Relaxed crystal structures

MgS (P63mc), relaxed in r2SCAN:
{"group": "P6_3mc", "cell": {"a": 4.03, "c": 6.454}, "sites": [["Mg", "2b", "1/3", "2/3", 0], ["S", "2b", "1/3", "2/3", 0.3808]]}

Mg3TeS2 (Cmc21), relaxed in r2SCAN:
{"group": "Cmc2_1", "cell": {"a": 12.662, "b": 7.259, "c": 6.752}, "sites": [["Mg", "4a", 0, 0.1992, 0.982], ["Mg", "8b", 0.3175, 0.1512, 0.0318], ["Te", "4a", 0, 0.1772, 0.3958], ["S", "8b", 0.3278, 0.1628, 0.3963]]}

MgS (P63mc), relaxed in HSE06:
{"group": "P6_3mc", "cell": {"a": 4.029, "c": 6.457}, "sites": [["Mg", "2b", "1/3", "2/3", 0], ["S", "2b", "1/3", "2/3", 0.3806]]}

Mg3PoS2 (Cmc21), relaxed in r2SCAN:
{"group": "Cmc2_1", "cell": {"a": 12.808, "b": 7.321, "c": 6.8}, "sites": [["Mg", "4a", 0, 0.2079, 0.976], ["Mg", "8b", 0.314, 0.1482, 0.0386], ["Po", "4a", 0, 0.1788, 0.3993], ["S", "8b", 0.3265, 0.1616, 0.4002]]}

Mg3TeS2 (Pnma), relaxed in r2SCAN:
{"group": "Pnma", "cell": {"a": 7.031, "b": 12.534, "c": 7.322}, "sites": [["Mg", "4c", 0.2171, 0.25, 0.5529], ["Mg", "8d", 0.1671, 0.0747, 0.1015], ["Te", "4c", 0.3205, 0.25, 0.9198], ["S", "8d", 0.3147, 0.0837, 0.4032]]}

Mg3TeS2 (P42/mnm), relaxed in r2SCAN:
{"group": "P4_2/mnm", "cell": {"a": 7.13, "c": 12.772}, "sites": [["Mg", "4g", 0.2007, 0.7993, 0], ["Mg", "8j", 0.3379, 0.3379, 0.1826], ["Te", "4f", 0.1957, 0.1957, 0], ["S", "8j", 0.184, 0.184, 0.3295]]}

Mg2SnS4 (I-4), relaxed in r2SCAN:
{"group": "I-4", "cell": {"a": 5.532, "c": 11.323}, "sites": [["Sn", "2a", 0, 0, 0], ["Mg", "2b", 0, 0, 0.5], ["Mg", "2c", 0, 0.5, 0.25], ["S", "8g", 0.2545, 0.2368, 0.1282]]}

Mg2SnS4 (Pmn21), relaxed in r2SCAN:
{"group": "Pmn2_1", "cell": {"a": 8.21, "b": 6.75, "c": 6.423}, "sites": [["Mg", "4b", 0.2473, 0.3266, 0], ["Sn", "2a", 0, 0.8276, 0.0012], ["S", "4b", 0.253, 0.3263, 0.384], ["S", "2a", 0, 0.8243, 0.3756], ["S", "2a", 0, 0.1611, 0.8719]]}

Mg3TeS2 (P61), relaxed in r2SCAN:
{"group": "P6_1", "cell": {"a": 7.279, "c": 20.309}, "sites": [["Mg", "6a", 0.366, 0.0299, 0.991], ["Mg", "6a", -0.0079, 0.2991, 0.0043], ["Mg", "6a", 0.6366, 0.6718, -0.0041], ["Te", "6a", 0.3388, -0.0015, 0.1258], ["S", "6a", -0.0093, 0.3235, 0.1262], ["S", "6a", 0.6657, 0.6732, 0.1192]]}
